Relaxed structures from a DFT study of SiH3(NiPr2) adsorbed on hydroxylated anatase TiO2(001), with 4.7 terminal OH per nm²

They can include metastable forms and reference structures, such as a clean host or a free molecule. Learned potentials proposed many of the starting structures, and made any amorphous part.

A slab (C6H29NO78SiTi36), relaxed in r2SCAN+rVV10 with the first 63 atoms held:
151
Lattice="11.3252 0 0 0 11.3252 0 0 0 33" pbc="T T F"
H 8.209 0.358 5
H 1.219 0.565 5.51
H 5.074 3.08 5.616
O 7.602 0.597 5.709
H 11.316 2.146 5.725
O 0.296 0.587 5.818
O 3.492 0.589 5.821
H 3.692 1.567 5.768
H 7.426 2.144 5.76
O 11.254 3.138 5.788
O 4.137 3.077 5.883
O 7.269 3.125 5.881
O 0.017 5.879 6.621
O 3.733 5.895 6.627
O 7.56 5.909 6.598
O 11.28 9.149 6.622
O 3.805 9.166 6.598
O 7.571 9.197 6.658
Ti 11.31 4.165 7.205
Ti 3.755 10.856 7.22
Ti 7.536 10.867 7.233
Ti 3.772 4.221 7.28
Ti 7.527 4.213 7.252
Ti 11.322 10.812 7.269
Ti -0.001 7.499 7.414
Ti 3.772 7.538 7.405
Ti 7.549 7.511 7.417
O 9.453 11.131 7.65
O 5.666 11.151 7.643
O 1.909 3.917 7.657
O 9.411 4.004 7.693
O 5.644 4.198 7.778
O 5.663 7.532 7.775
O 9.434 7.519 7.785
O 1.884 7.566 7.78
O 1.871 10.9 7.752
O 3.765 3.738 9.233
O 7.541 3.722 9.218
O 11.323 3.737 9.187
O 7.551 11.246 9.197
O 11.315 11.25 9.237
O 3.781 11.277 9.204
O 3.774 7.502 9.328
O 7.546 7.479 9.333
O 11.324 7.494 9.337
Ti 1.874 3.714 9.639
Ti 9.431 3.734 9.633
Ti 5.655 11.305 9.639
Ti 9.438 11.298 9.65
Ti 5.659 3.75 9.663
Ti 1.887 7.501 9.727
Ti 5.658 7.518 9.728
Ti 9.437 7.51 9.728
Ti 1.89 11.271 9.658
O 1.877 1.839 10.058
O 5.665 1.846 10.059
O 9.434 1.844 10.06
O 1.883 5.615 10.093
O 5.657 5.631 10.125
O 9.435 5.617 10.103
O 1.894 9.389 10.119
O 5.66 9.404 10.093
O 9.427 9.398 10.096
O 5.646 11.286 11.603
O 9.443 11.295 11.636
O 1.874 3.724 11.673
O 5.666 3.724 11.693
O 9.425 3.725 11.681
O 1.886 7.512 11.668
O 5.657 7.516 11.699
O 9.43 7.508 11.688
O 1.878 11.294 11.657
Ti 1.883 9.413 12.04
Ti 5.655 9.409 12.03
Ti 9.433 9.413 12.03
Ti 5.651 1.828 12.077
Ti 1.877 1.859 12.112
Ti 9.436 1.861 12.099
Ti 1.881 5.611 12.093
Ti 5.667 5.588 12.125
Ti 9.431 5.598 12.125
O 3.769 9.418 12.436
O 7.544 9.414 12.421
O 11.321 9.388 12.43
O 3.764 1.849 12.533
O 7.546 1.821 12.507
O 3.777 5.618 12.531
O 11.321 5.599 12.54
O 11.313 1.835 12.553
O 7.54 5.622 12.579
O 5.664 1.398 13.966
O 1.893 6.052 13.985
O 1.881 9.398 13.994
O 9.433 9.418 13.977
O 5.658 9.454 13.979
O 9.402 1.645 14.08
O 1.89 1.67 14.087
O 5.631 5.782 14.119
O 9.452 5.859 14.072
Ti 7.543 9.392 14.343
Ti 3.771 9.422 14.357
Ti 11.319 9.393 14.35
Ti 3.786 1.402 14.505
Ti 7.533 1.365 14.465
Ti 11.32 1.416 14.538
Ti 0.01 6.083 14.505
Ti 3.768 6.097 14.48
Ti 7.555 6.05 14.562
O 3.812 7.772 15.129
O 7.531 7.765 15.136
O 7.575 11.032 15.146
O 11.324 11.057 15.137
O 11.298 7.779 15.164
O 3.731 11.047 15.171
O 4.103 2.495 15.881
O 7.173 2.497 15.876
H 3.861 3.467 15.94
H 0.086 3.989 15.947
O 0.265 4.974 15.867
O 3.391 4.955 15.885
O 11.249 2.439 16.005
H 7.528 4.05 16.029
O 7.61 5.041 16.002
H 6.222 2.511 16.099
H 2.441 4.929 16.105
H 9.398 0.561 16.923
H 11.166 2.121 17.018
H 2.236 1.031 17.504
H 9.29 3.367 17.634
H 9.317 10.314 17.706
H 0.268 11.09 17.812
C 9.491 0.052 17.88
H 1.945 3.37 18.175
H 10.634 4.385 18.16
C 10.876 0.248 18.483
H 8.696 0.409 18.537
N 11.272 1.694 18.494
Si 1.697 1.953 18.524
C 9.835 3.726 18.507
H 9.148 4.323 19.109
C 10.386 2.57 19.33
H 9.545 1.944 19.633
H 2.33 1.662 19.836
H 10.752 9.857 19.781
C 10.985 10.92 19.857
H 0.665 11.016 20.272
H 0.566 3.751 20.364
H 10.278 0.037 20.563
C 11.068 3.071 20.598
H 0.133 2.251 21.202
H 10.352 3.631 21.203

A slab (C6H29NO78SiTi36), relaxed in r2SCAN+rVV10 with the first 63 atoms held:
151
Lattice="11.3252 0 0 0 11.3252 0 0 0 33" pbc="T T F"
H 8.209 0.358 5
H 1.219 0.565 5.51
H 5.074 3.08 5.616
O 7.602 0.597 5.709
H 11.316 2.146 5.725
O 0.296 0.587 5.818
O 3.492 0.589 5.821
H 3.692 1.567 5.768
H 7.426 2.144 5.76
O 11.254 3.138 5.788
O 4.137 3.077 5.883
O 7.269 3.125 5.881
O 0.017 5.879 6.621
O 3.733 5.895 6.627
O 7.56 5.909 6.598
O 11.28 9.149 6.622
O 3.805 9.166 6.598
O 7.571 9.197 6.658
Ti 11.31 4.165 7.205
Ti 3.755 10.856 7.22
Ti 7.536 10.867 7.233
Ti 3.772 4.221 7.28
Ti 7.527 4.213 7.252
Ti 11.322 10.812 7.269
Ti -0.001 7.499 7.414
Ti 3.772 7.538 7.405
Ti 7.549 7.511 7.417
O 9.453 11.131 7.65
O 5.666 11.151 7.643
O 1.909 3.917 7.657
O 9.411 4.004 7.693
O 5.644 4.198 7.778
O 5.663 7.532 7.775
O 9.434 7.519 7.785
O 1.884 7.566 7.78
O 1.871 10.9 7.752
O 3.765 3.738 9.233
O 7.541 3.722 9.218
O 11.323 3.737 9.187
O 7.551 11.246 9.197
O 11.315 11.25 9.237
O 3.781 11.277 9.204
O 3.774 7.502 9.328
O 7.546 7.479 9.333
O 11.324 7.494 9.337
Ti 1.874 3.714 9.639
Ti 9.431 3.734 9.633
Ti 5.655 11.305 9.639
Ti 9.438 11.298 9.65
Ti 5.659 3.75 9.663
Ti 1.887 7.501 9.727
Ti 5.658 7.518 9.728
Ti 9.437 7.51 9.728
Ti 1.89 11.271 9.658
O 1.877 1.839 10.058
O 5.665 1.846 10.059
O 9.434 1.844 10.06
O 1.883 5.615 10.093
O 5.657 5.631 10.125
O 9.435 5.617 10.103
O 1.894 9.389 10.119
O 5.66 9.404 10.093
O 9.427 9.398 10.096
O 5.647 11.286 11.603
O 9.444 11.295 11.636
O 1.875 3.724 11.674
O 5.667 3.724 11.693
O 9.426 3.725 11.68
O 1.886 7.512 11.668
O 5.659 7.516 11.699
O 9.43 7.508 11.688
O 1.878 11.294 11.657
Ti 1.883 9.414 12.04
Ti 5.656 9.409 12.03
Ti 9.434 9.414 12.03
Ti 5.652 1.829 12.077
Ti 1.877 1.86 12.113
Ti 9.437 1.861 12.099
Ti 1.881 5.612 12.093
Ti 5.669 5.588 12.125
Ti 9.432 5.598 12.125
O 3.769 9.417 12.435
O 7.545 9.414 12.421
O 11.322 9.388 12.431
O 3.764 1.848 12.534
O 7.548 1.82 12.507
O 3.778 5.618 12.531
O 11.323 5.599 12.54
O 11.314 1.836 12.555
O 7.541 5.621 12.58
O 5.666 1.402 13.967
O 1.895 6.055 13.984
O 1.881 9.4 13.995
O 9.434 9.419 13.977
O 5.66 9.451 13.979
O 9.403 1.648 14.081
O 1.89 1.672 14.089
O 5.632 5.781 14.12
O 9.454 5.859 14.072
Ti 7.544 9.39 14.342
Ti 3.772 9.42 14.356
Ti 11.32 9.395 14.351
Ti 3.788 1.402 14.506
Ti 7.534 1.364 14.466
Ti 11.32 1.419 14.541
Ti 0.011 6.085 14.504
Ti 3.769 6.096 14.479
Ti 7.557 6.047 14.563
O 3.813 7.771 15.13
O 7.533 7.763 15.136
O 7.575 11.031 15.145
O 11.323 11.06 15.137
O 11.299 7.781 15.164
O 3.735 11.047 15.168
O 4.105 2.492 15.884
O 7.177 2.494 15.879
H 3.861 3.464 15.942
O 0.27 4.976 15.866
O 3.388 4.951 15.882
O 11.248 2.442 16.011
H 0.086 3.992 15.952
H 7.538 4.047 16.033
O 7.618 5.039 16.003
H 6.226 2.511 16.102
H 2.437 4.925 16.096
H 9.378 0.659 16.941
H 11.193 2.122 17.02
H 2.213 0.919 17.382
H 9.215 10.41 17.71
H 9.513 3.574 17.76
H 0.212 11.056 17.781
C 9.456 0.134 17.892
H 2.083 3.241 18.168
H 10.971 4.405 18.31
C 10.86 0.241 18.473
N 0.012 1.662 18.497
Si 1.773 1.824 18.462
H 8.695 0.532 18.566
C 10.109 3.82 18.639
H 9.504 4.455 19.289
C 10.543 2.569 19.389
H 2.441 1.437 19.731
H 9.644 2.012 19.661
H 10.671 9.831 19.734
C 10.954 10.88 19.832
H 0.641 10.92 20.236
H 0.829 3.545 20.476
H 10.275 0.013 20.555
C 11.275 2.927 20.679
H 0.272 2.04 21.225
H 10.617 3.508 21.327

A slab (C6H29NO78SiTi36), relaxed in r2SCAN+rVV10 with the first 63 atoms held:
151
Lattice="11.3252 0 0 0 11.3252 0 0 0 33" pbc="T T F"
H 8.209 0.358 5
H 1.219 0.565 5.51
H 5.074 3.08 5.616
O 7.602 0.597 5.709
H 11.316 2.146 5.725
O 0.296 0.587 5.818
O 3.492 0.589 5.821
H 3.692 1.567 5.768
H 7.426 2.144 5.76
O 11.254 3.138 5.788
O 4.137 3.077 5.883
O 7.269 3.125 5.881
O 0.017 5.879 6.621
O 3.733 5.895 6.627
O 7.56 5.909 6.598
O 11.28 9.149 6.622
O 3.805 9.166 6.598
O 7.571 9.197 6.658
Ti 11.31 4.165 7.205
Ti 3.755 10.856 7.22
Ti 7.536 10.867 7.233
Ti 3.772 4.221 7.28
Ti 7.527 4.213 7.252
Ti 11.322 10.812 7.269
Ti -0.001 7.499 7.414
Ti 3.772 7.538 7.405
Ti 7.549 7.511 7.417
O 9.453 11.131 7.65
O 5.666 11.151 7.643
O 1.909 3.917 7.657
O 9.411 4.004 7.693
O 5.644 4.198 7.778
O 5.663 7.532 7.775
O 9.434 7.519 7.785
O 1.884 7.566 7.78
O 1.871 10.9 7.752
O 3.765 3.738 9.233
O 7.541 3.722 9.218
O 11.323 3.737 9.187
O 7.551 11.246 9.197
O 11.315 11.25 9.237
O 3.781 11.277 9.204
O 3.774 7.502 9.328
O 7.546 7.479 9.333
O 11.324 7.494 9.337
Ti 1.874 3.714 9.639
Ti 9.431 3.734 9.633
Ti 5.655 11.305 9.639
Ti 9.438 11.298 9.65
Ti 5.659 3.75 9.663
Ti 1.887 7.501 9.727
Ti 5.658 7.518 9.728
Ti 9.437 7.51 9.728
Ti 1.89 11.271 9.658
O 1.877 1.839 10.058
O 5.665 1.846 10.059
O 9.434 1.844 10.06
O 1.883 5.615 10.093
O 5.657 5.631 10.125
O 9.435 5.617 10.103
O 1.894 9.389 10.119
O 5.66 9.404 10.093
O 9.427 9.398 10.096
O 5.645 11.286 11.606
O 9.449 11.296 11.638
O 1.876 3.723 11.674
O 5.669 3.723 11.694
O 9.42 3.726 11.679
O 1.887 7.511 11.668
O 5.66 7.516 11.699
O 9.425 7.509 11.686
O 1.876 11.293 11.656
Ti 1.883 9.412 12.039
Ti 5.657 9.409 12.03
Ti 9.433 9.415 12.029
Ti 5.652 1.829 12.082
Ti 1.877 1.857 12.113
Ti 9.438 1.864 12.101
Ti 1.88 5.61 12.092
Ti 5.668 5.588 12.124
Ti 9.426 5.6 12.123
O 3.77 9.412 12.434
O 7.546 9.417 12.421
O 11.322 9.379 12.429
O 3.765 1.846 12.533
O 7.55 1.811 12.513
O 3.777 5.616 12.53
O 11.319 5.599 12.535
O 11.313 1.84 12.555
O 7.537 5.622 12.578
O 5.665 1.425 13.978
O 1.893 6.051 13.982
O 1.882 9.403 13.995
O 9.433 9.417 13.976
O 5.661 9.457 13.978
O 1.89 1.659 14.082
O 9.407 1.683 14.093
O 5.63 5.776 14.122
O 9.448 5.869 14.066
Ti 7.545 9.399 14.343
Ti 11.319 9.391 14.348
Ti 3.773 9.414 14.353
Ti 3.785 1.397 14.508
Ti 7.54 1.378 14.476
Ti 11.319 1.427 14.545
Ti 0.006 6.083 14.495
Ti 3.767 6.09 14.478
Ti 7.554 6.053 14.563
O 3.814 7.766 15.127
O 7.527 7.77 15.132
O 7.584 11.042 15.146
O 11.313 11.064 15.12
O 11.3 7.779 15.16
O 3.742 11.041 15.165
O 0.25 4.962 15.844
O 4.055 2.468 15.911
O 7.171 2.509 15.887
H 0.104 3.972 15.94
O 3.379 4.944 15.88
O 11.316 2.424 16.037
H 3.831 3.444 15.957
H 7.548 4.061 16.047
O 7.621 5.052 16.007
H 6.221 2.525 16.108
H 2.425 4.927 16.084
H 1.634 0.494 16.924
H 9.807 0.266 16.972
H 11.297 2.126 17.052
H 8.781 1.469 17.766
H 3.062 0.421 17.943
C 9.367 0.561 17.924
C 1.972 0.43 17.956
H 8.68 11.097 18.233
H 1.996 2.506 18.396
H 1.639 10.8 18.368
H 9.514 3.77 18.52
H 0.546 4.424 18.457
N 0.031 1.89 18.594
C 1.493 1.614 18.787
C 10.437 0.77 18.987
H 11.056 11.198 19.029
Si 10.868 3.526 19.063
C 1.889 1.44 20.25
H 2.973 1.338 20.327
H 9.076 1.788 20.347
C 9.796 0.964 20.36
H 10.852 3.749 20.531
H 9.247 0.062 20.635
H 1.443 0.536 20.67
H 1.585 2.291 20.862
H 10.533 1.167 21.137

A slab (C6H29NO78SiTi36), relaxed in r2SCAN+rVV10 with the first 63 atoms held:
151
Lattice="11.3252 0 0 0 11.3252 0 0 0 33" pbc="T T F"
H 8.209 0.358 5
H 1.219 0.565 5.51
H 5.074 3.08 5.616
O 7.602 0.597 5.709
H 11.316 2.146 5.725
O 0.296 0.587 5.818
O 3.492 0.589 5.821
H 3.692 1.567 5.768
H 7.426 2.144 5.76
O 11.254 3.138 5.788
O 4.137 3.077 5.883
O 7.269 3.125 5.881
O 0.017 5.879 6.621
O 3.733 5.895 6.627
O 7.56 5.909 6.598
O 11.28 9.149 6.622
O 3.805 9.166 6.598
O 7.571 9.197 6.658
Ti 11.31 4.165 7.205
Ti 3.755 10.856 7.22
Ti 7.536 10.867 7.233
Ti 3.772 4.221 7.28
Ti 7.527 4.213 7.252
Ti 11.322 10.812 7.269
Ti -0.001 7.499 7.414
Ti 3.772 7.538 7.405
Ti 7.549 7.511 7.417
O 9.453 11.131 7.65
O 5.666 11.151 7.643
O 1.909 3.917 7.657
O 9.411 4.004 7.693
O 5.644 4.198 7.778
O 5.663 7.532 7.775
O 9.434 7.519 7.785
O 1.884 7.566 7.78
O 1.871 10.9 7.752
O 3.765 3.738 9.233
O 7.541 3.722 9.218
O 11.323 3.737 9.187
O 7.551 11.246 9.197
O 11.315 11.25 9.237
O 3.781 11.277 9.204
O 3.774 7.502 9.328
O 7.546 7.479 9.333
O 11.324 7.494 9.337
Ti 1.874 3.714 9.639
Ti 9.431 3.734 9.633
Ti 5.655 11.305 9.639
Ti 9.438 11.298 9.65
Ti 5.659 3.75 9.663
Ti 1.887 7.501 9.727
Ti 5.658 7.518 9.728
Ti 9.437 7.51 9.728
Ti 1.89 11.271 9.658
O 1.877 1.839 10.058
O 5.665 1.846 10.059
O 9.434 1.844 10.06
O 1.883 5.615 10.093
O 5.657 5.631 10.125
O 9.435 5.617 10.103
O 1.894 9.389 10.119
O 5.66 9.404 10.093
O 9.427 9.398 10.096
O 5.649 11.286 11.604
O 9.446 11.294 11.637
O 1.877 3.724 11.673
O 5.669 3.723 11.694
O 9.424 3.726 11.68
O 1.89 7.512 11.666
O 5.659 7.517 11.699
O 9.432 7.507 11.688
O 1.879 11.294 11.659
Ti 1.887 9.414 12.039
Ti 5.658 9.409 12.03
Ti 9.435 9.413 12.03
Ti 5.654 1.827 12.08
Ti 1.878 1.861 12.114
Ti 9.437 1.861 12.1
Ti 1.884 5.613 12.09
Ti 5.668 5.587 12.123
Ti 9.433 5.597 12.125
O 3.772 9.418 12.437
O 7.547 9.413 12.422
O 11.324 9.383 12.429
O 3.766 1.846 12.535
O 7.548 1.817 12.509
O 3.778 5.616 12.528
O 11.324 5.598 12.54
O 11.314 1.839 12.551
O 7.543 5.625 12.577
O 5.668 1.405 13.972
O 1.897 6.063 13.979
O 1.884 9.389 13.994
O 9.436 9.414 13.977
O 5.662 9.457 13.981
O 1.89 1.686 14.09
O 9.403 1.657 14.08
O 5.631 5.783 14.115
O 9.456 5.843 14.078
Ti 7.547 9.391 14.343
Ti 11.322 9.386 14.347
Ti 3.774 9.42 14.358
Ti 3.787 1.403 14.508
Ti 7.539 1.364 14.473
Ti 11.32 1.423 14.54
Ti 0.015 6.075 14.503
Ti 3.769 6.097 14.478
Ti 7.555 6.047 14.557
O 3.819 7.771 15.131
O 7.534 7.761 15.132
O 7.586 11.031 15.149
O 0.003 11.06 15.113
O 11.296 7.77 15.16
O 3.728 11.047 15.169
O 4.101 2.488 15.889
O 7.177 2.484 15.898
H 3.857 3.458 15.947
H 0.124 3.969 15.943
O 0.303 4.954 15.857
O 3.379 4.951 15.876
O 11.241 2.422 16.023
H 7.515 4.042 16.028
O 7.59 5.034 15.995
H 6.223 2.497 16.11
H 2.423 4.931 16.073
H 11.062 2.113 17.026
H 9.728 3.984 17.316
H 9.489 11.135 17.254
H 1.757 2.993 17.617
H 2.119 1.291 17.891
H 0.473 10.637 17.916
H 8.748 1.935 18.216
Si 10.523 11.278 18.3
C 1.895 2.238 18.389
C 9.573 3.883 18.387
N 10.794 1.694 18.486
H 8.624 4.367 18.622
C 9.52 2.426 18.821
H 10.361 4.437 18.902
H 2.767 2.515 18.983
C 0.668 2.119 19.284
H 10.028 10.646 19.551
H 0.434 3.113 19.671
H 1.303 0.221 20.137
C 9.12 2.312 20.29
H 8.134 2.758 20.427
C 0.963 1.205 20.472
H 9.07 1.275 20.625
H 9.817 2.853 20.933
H 0.096 1.069 21.117
H 1.768 1.635 21.071

A slab (C6H29NO78SiTi36), relaxed in r2SCAN+rVV10 with the first 63 atoms held:
151
Lattice="11.3252 0 0 0 11.3252 0 0 0 33" pbc="T T F"
H 8.209 0.358 5
H 1.219 0.565 5.51
H 5.074 3.08 5.616
O 7.602 0.597 5.709
H 11.316 2.146 5.725
O 0.296 0.587 5.818
O 3.492 0.589 5.821
H 3.692 1.567 5.768
H 7.426 2.144 5.76
O 11.254 3.138 5.788
O 4.137 3.077 5.883
O 7.269 3.125 5.881
O 0.017 5.879 6.621
O 3.733 5.895 6.627
O 7.56 5.909 6.598
O 11.28 9.149 6.622
O 3.805 9.166 6.598
O 7.571 9.197 6.658
Ti 11.31 4.165 7.205
Ti 3.755 10.856 7.22
Ti 7.536 10.867 7.233
Ti 3.772 4.221 7.28
Ti 7.527 4.213 7.252
Ti 11.322 10.812 7.269
Ti -0.001 7.499 7.414
Ti 3.772 7.538 7.405
Ti 7.549 7.511 7.417
O 9.453 11.131 7.65
O 5.666 11.151 7.643
O 1.909 3.917 7.657
O 9.411 4.004 7.693
O 5.644 4.198 7.778
O 5.663 7.532 7.775
O 9.434 7.519 7.785
O 1.884 7.566 7.78
O 1.871 10.9 7.752
O 3.765 3.738 9.233
O 7.541 3.722 9.218
O 11.323 3.737 9.187
O 7.551 11.246 9.197
O 11.315 11.25 9.237
O 3.781 11.277 9.204
O 3.774 7.502 9.328
O 7.546 7.479 9.333
O 11.324 7.494 9.337
Ti 1.874 3.714 9.639
Ti 9.431 3.734 9.633
Ti 5.655 11.305 9.639
Ti 9.438 11.298 9.65
Ti 5.659 3.75 9.663
Ti 1.887 7.501 9.727
Ti 5.658 7.518 9.728
Ti 9.437 7.51 9.728
Ti 1.89 11.271 9.658
O 1.877 1.839 10.058
O 5.665 1.846 10.059
O 9.434 1.844 10.06
O 1.883 5.615 10.093
O 5.657 5.631 10.125
O 9.435 5.617 10.103
O 1.894 9.389 10.119
O 5.66 9.404 10.093
O 9.427 9.398 10.096
O 5.649 11.287 11.612
O 9.443 11.293 11.64
O 1.881 3.721 11.667
O 5.664 3.723 11.69
O 9.424 3.725 11.675
O 1.878 7.511 11.676
O 5.66 7.519 11.699
O 9.435 7.509 11.688
O 1.873 11.292 11.656
Ti 1.874 9.412 12.043
Ti 5.655 9.411 12.031
Ti 9.434 9.414 12.032
Ti 5.649 1.834 12.082
Ti 1.885 1.86 12.101
Ti 9.431 1.867 12.092
Ti 1.884 5.607 12.094
Ti 5.67 5.589 12.121
Ti 9.431 5.601 12.124
O 3.764 9.414 12.433
O 7.547 9.405 12.426
O 11.317 9.383 12.447
O 3.759 1.83 12.525
O 7.551 1.81 12.496
O 11.315 1.82 12.534
O 3.782 5.625 12.52
O 11.322 5.584 12.532
O 7.542 5.623 12.57
O 5.665 1.516 13.987
O 1.9 5.972 13.995
O 1.876 9.429 14.001
O 9.432 9.409 13.991
O 5.657 9.469 13.978
O 1.879 1.741 14.088
O 9.414 1.743 14.086
O 5.635 5.754 14.116
O 9.451 5.845 14.07
Ti 3.768 9.433 14.346
Ti 7.543 9.404 14.342
Ti 11.311 9.392 14.367
Ti 3.785 1.438 14.518
Ti 7.546 1.42 14.467
Ti 0.004 1.459 14.506
Ti 0.013 6.045 14.502
Ti 3.778 6.08 14.479
Ti 7.554 6.045 14.559
O 0.012 7.746 15.103
O 3.814 7.765 15.086
O 7.511 7.765 15.113
O 3.745 11.075 15.138
O 7.566 11.08 15.085
O 11.294 11.117 15.054
O 4.032 2.481 15.934
O 7.23 2.506 15.928
O 0.235 5.007 15.927
O 3.432 4.98 15.925
H 3.849 3.463 16.002
O 7.619 5.058 16.01
O 11.287 2.458 16.067
H 0.089 4.028 16.06
H 7.559 4.066 16.066
H 6.302 2.489 16.221
H 2.491 4.97 16.176
H 2.081 8.834 16.681
H 10.794 2.086 16.811
H 9.469 7.536 16.846
H 8.56 9.814 17.106
H 0.956 10.993 17.271
H 3.105 10 17.54
H 9.952 0.408 17.573
H 0.517 7.502 17.648
C 2.235 9.348 17.632
C 9.742 7.348 17.883
N 11.077 9.428 17.868
H 9.814 6.269 18.02
C 1.021 10.186 18.009
Si 9.619 10.344 17.992
C 11.071 7.998 18.247
H 2.467 8.587 18.38
H 8.928 7.704 18.524
H 2.095 0.179 19.341
H 9.031 10.441 19.361
C 1.216 10.857 19.372
H 0.356 0.156 19.631
C 0.044 7.746 19.726
H 11.275 6.679 19.943
H 1.051 8.051 20.007
H 1.356 10.133 20.173
H 10.66 8.284 20.36
